Relaxed crystal structures

Ni3HgPbS2 (R-3m), relaxed in r2SCAN:
{"group": "R-3m", "cell": {"a": 5.356, "c": 14.705}, "sites": [["Ni", "9d", 0.5, 0, 0.5], ["Hg", "3b", 0, 0, 0.5], ["Pb", "3a", 0, 0, 0], ["S", "6c", 0, 0, 0.2684]]}

Ni3PbSbS2 (R-3m), relaxed in r2SCAN:
{"group": "R-3m", "cell": {"a": 5.817, "c": 12.679}, "sites": [["Ni", "9d", 0.5, 0, 0.5], ["Pb", "3b", 0, 0, 0.5], ["Sb", "3a", 0, 0, 0], ["S", "6c", 0, 0, 0.272]]}

Ni3PbGeS2 (R-3m), relaxed in r2SCAN:
{"group": "R-3m", "cell": {"a": 5.622, "c": 12.666}, "sites": [["Ni", "9d", 0.5, 0, 0.5], ["Pb", "3b", 0, 0, 0.5], ["Ge", "3a", 0, 0, 0], ["S", "6c", 0, 0, 0.2762]]}

KNi3BiS2 (R-3m), relaxed in r2SCAN:
{"group": "R-3m", "cell": {"a": 6.038, "c": 12.903}, "sites": [["Ni", "9d", 0.5, 0, 0.5], ["K", "3b", 0, 0, 0.5], ["Bi", "3a", 0, 0, 0], ["S", "6c", 0, 0, 0.2641]]}

Ca2Ni3Ge2 (R-3m), relaxed in r2SCAN:
{"group": "R-3m", "cell": {"a": 5.347, "c": 15.711}, "sites": [["Ni", "9d", 0.5, 0, 0.5], ["Ca", "3b", 0, 0, 0.5], ["Ca", "3a", 0, 0, 0], ["Ge", "6c", 0, 0, 0.2781]]}
